Relaxed structures from a DFT study of these cases:
- an O vacancy near the interface of amorphous Al2O3 on amorphous InGaZnO4
- an O vacancy with added 2 F near the interface of amorphous Al2O3 on amorphous InGaZnO4

They can include metastable forms and reference structures, such as a clean host or a free molecule. Learned potentials proposed many of the starting structures, and made any amorphous part.

A periodic cell (Al52F2Ga20In20O157Zn20), relaxed in HSE06:
271
Lattice="11 0 0 0 11 0 0 0 25.6374" pbc="T T T"
O 7.554 9.468 0.211
O 0.254 9.907 0.218
Ga 8.283 3.737 0.3
In 2.558 3.935 0.472
O 5.679 7.187 0.646
Zn 6.913 0.245 0.657
Zn 3.538 0.555 0.67
Ga 5.659 5.291 1.038
In 9.386 9.082 1.029
O 8.952 5.323 1.055
In 10.926 6.127 1.143
In 3.543 7.497 1.058
O 1.362 7.707 1.123
O 5.833 3.232 1.153
O 3.81 5.38 1.26
O 3.065 2.218 1.644
O 9.06 2.68 1.627
Zn 10.972 2.889 1.623
O 3.312 9.836 1.599
O 0.374 0.955 1.717
Zn 1.436 9.642 1.823
O 0.886 4.486 2.192
O 5.819 0.345 2.318
O 8.776 10.593 2.442
O 9.626 7.542 2.501
Ga 5.776 2.158 2.58
O 6.335 5.535 2.836
Zn 8.416 5.798 2.902
Ga 10.339 0.298 3.067
O 4.179 7.668 3.057
Ga 2.862 2.049 3.447
Zn 8.857 2.855 3.543
O 0.37 9.724 3.493
In 4.218 9.875 3.484
O 0.998 6.695 3.768
O 7.115 2.14 3.86
O 4.594 2.727 3.905
Ga 10.698 7.979 3.945
Zn 4.926 4.685 3.968
Ga 1.288 4.849 3.998
In 7.303 10.903 4.058
O 2.903 0.385 4.168
O 9.282 4.576 4.23
In 5.942 7.282 4.187
O 6.037 9.3 4.188
O 1.593 2.988 4.33
Zn 2.814 7.118 4.294
O 10.1 1.448 4.485
O 3.155 5.18 4.593
O 7.813 6.885 4.948
Zn 1.569 10.244 5.033
O 2.902 8.867 5.101
Ga 5.9 2.454 5.525
O 8.653 10.076 5.45
O 6.069 4.41 5.616
O 6.184 0.636 5.737
O 10.508 8.062 5.742
Zn 0.247 2.858 5.752
O 0.853 4.86 5.949
In 8.132 4.977 5.879
O 4.939 6.953 6.05
F 7.773 2.677 6.306
In 9.749 0.491 6.431
In 2.843 4.079 6.418
In 8.536 8.202 6.465
O 4.31 2.457 6.639
Zn 0.198 6.502 6.683
O 0.713 10.675 6.706
In 3.755 8.354 6.926
Zn 2.968 1.003 7.064
O 10.041 2.449 7.23
O 1.692 2.478 7.194
Zn 5.458 5.582 7.321
O 9.258 6.182 7.294
O 4.102 10.415 7.301
O 1.667 7.695 7.606
In 6.383 10.821 7.587
O 7.03 8.797 7.753
Ga 0.786 9.319 7.942
F 7.363 4.46 7.977
O 8.446 0.355 8.104
O 3.971 4.572 8.101
In 8.203 2.472 8.482
O 6.172 1.899 8.644
Ga 4.507 2.759 8.581
O 10.134 9.056 8.738
In 0.368 2.925 8.847
O 4.179 8.35 9.009
Zn 8.751 5.523 9.08
O 3.429 1.181 9.192
O 5.904 6.166 9.191
Ga 3.905 10.245 9.196
O 1.977 9.771 9.35
O 9.455 3.772 9.594
Zn 2.245 7.618 9.574
In 6.297 8.167 9.614
O 0.017 1.085 9.736
O 5.751 10.366 9.72
In 9.415 10.863 9.949
O 1.739 3.876 10.019
Zn 1.74 0.473 10.233
O 8.353 7.045 10.24
Ga 10.007 7.912 10.239
Ga 4.697 5.324 10.292
O 4.595 3.459 10.382
O 0.492 6.896 10.402
Zn 6.195 1.195 10.526
O 8.151 1.437 10.573
O 3.223 6.449 10.753
Ga 2.951 3.005 11.19
O 9.764 9.374 11.376
In 1.264 5.325 11.601
In 9.206 2.8 11.722
O 2.245 1.429 11.784
O 5.9 8.511 11.947
O 3.384 9.383 11.865
O 5.467 5.952 11.965
Zn 7.543 6.252 11.973
Ga 4.243 7.534 11.971
O 5.315 1.212 12.217
O 10.951 3.714 12.178
O 8.161 4.503 12.395
Zn 4.995 10.342 12.445
O 2.892 4.265 12.498
O 10.175 1.145 12.868
Ga 1 1.303 13.125
O 8.301 7.739 13.224
Ga 9.804 8.918 13.165
Zn 4.397 4.924 13.415
Ga 2.296 9.113 13.358
O 3.301 7.355 13.513
O 0.564 8.26 13.45
Ga 5.967 2.043 13.687
O 0.637 5.587 13.67
O 7.818 2.19 13.806
Ga 6.694 8.435 13.764
Al 0.019 3.989 13.93
O 5.903 3.847 13.991
O 1.549 10.757 13.95
Al 7.785 4.06 14.062
O 6.256 10.184 14.08
O 1.045 2.634 14.361
O 9.501 9.917 14.647
Al 0.669 6.961 14.677
In 9.318 1.046 14.825
O 9.492 3.867 14.849
O 7.485 5.575 15.04
O 3.129 9.226 15.117
O 5.758 7.607 15.222
O 4.159 5.695 15.348
Al 3.676 7.504 15.333
O 5.329 1.452 15.363
O 10.222 7.223 15.628
Al 1.973 10.434 15.69
Al 6.192 10.931 15.678
Al 5.853 5.678 15.834
O 2.007 6.763 15.756
O 3.091 3.408 15.87
Al 1.413 2.542 16.125
Al 2.505 5.056 16.131
Al 8.655 6.477 16.065
Al 9.852 8.956 16.117
O 7.827 0.305 16.233
O 2.251 1.01 16.319
O 10.543 1.88 16.432
Al 4.611 2.749 16.423
O 0.715 4.272 16.375
O 8.204 8.226 16.384
O 0.494 9.652 16.391
Al 9.857 3.578 16.682
O 5.769 4.084 16.769
O 5.545 9.75 16.798
Al 6.521 8.21 16.935
O 8.09 2.791 17.235
O 8.928 5.129 17.206
O 3.981 7.674 17.299
O 6.654 6.383 17.366
Al 7.297 4.298 17.626
O 2.741 10.165 17.692
Al 7.91 1.144 17.785
O 4.311 1.916 17.932
O 2.601 5.229 17.895
Al 4.208 9.317 17.854
O 1.543 2.543 18.11
Al 1 9.577 18.1
Al 2.644 1.051 18.159
Al 2.761 6.894 18.352
O 10.297 3.486 18.527
Al 1.131 4.325 18.504
O 10.184 9.078 18.535
O 1.386 7.946 18.578
O 6.497 0.528 18.656
Al 10.899 1.789 18.702
O 6.735 8.488 18.717
O 9.339 0.798 18.753
O 0.099 5.751 18.844
O 0.869 0.186 18.858
Al 7.201 6.773 19.146
Al 9.459 5.039 19.214
O 7.457 4.732 19.332
O 8.936 6.825 19.337
Al 10.692 7.424 19.267
Al 5.124 1.497 19.477
O 4.556 9.347 19.636
Al 9.488 10.284 19.649
Al 6.385 9.959 19.796
O 3.354 0.872 19.889
O 3.47 6.761 19.965
O 1.836 4.271 20.305
O 5.952 6.385 20.355
O 0.439 1.893 20.486
O 5.982 2.797 20.453
O 8 10.161 20.504
Al 0.968 0.18 20.74
Al 6.146 4.619 20.782
Al 4.852 7.763 20.753
O 5.579 0.347 20.886
O 9.769 4.706 20.943
O 2.064 9.748 20.851
Al 2.934 5.468 21.029
O 0.11 7.459 20.991
Al 3.754 10.456 20.953
O 10.44 10.344 21.086
Al 1.296 3.029 21.443
O 6.205 8.782 21.459
O 4.36 4.565 21.62
Al 6.593 1.662 21.813
Al 0.063 5.772 21.805
Al 1.661 8.16 21.766
O 3.618 8.266 22.01
O 1.833 6.282 22.148
Al 7.591 9.621 22.133
O 8.253 2.344 22.241
O 7.178 4.854 22.296
Al 8.863 4.201 22.384
O 2.673 2.451 22.477
O 0.992 0.429 22.55
O 0.448 3.988 22.63
O 3.86 10.943 22.754
Al 4.128 3.358 22.896
Al 10.6 10.221 22.875
O 6.991 0.106 23.008
O 9.05 9.071 22.991
O 5.597 2.393 23.116
O 9.783 5.935 23.082
Al 2.457 0.857 23.3
O 0.749 8.829 23.269
O 5.024 6.456 23.597
Al 4.135 7.919 23.634
Al 6.568 5.759 23.698
Al 5.345 10.838 23.725
Al 9.271 7.454 23.754
Al 8.691 1.722 23.855
O 9.98 0.529 24.175
O 9.305 3.539 24.189
O 7.571 7.16 24.186
O 5.349 9.133 24.243
Al 0.087 3.931 24.316
O 4.04 3.465 24.663
O 2.816 8.048 24.767
O 2.134 0.549 24.962
Al 5.701 2.647 25.004
Al 1.024 8.385 25.006
O 6.674 4.606 25.079
O 5.186 0.815 25.212
O 7.496 1.965 25.167
O 0.982 5.129 25.217
O 10.25 7.658 25.222
Al 6.538 8.213 25.186
O 0.561 2.574 25.333
Al 0.423 0.742 25.484
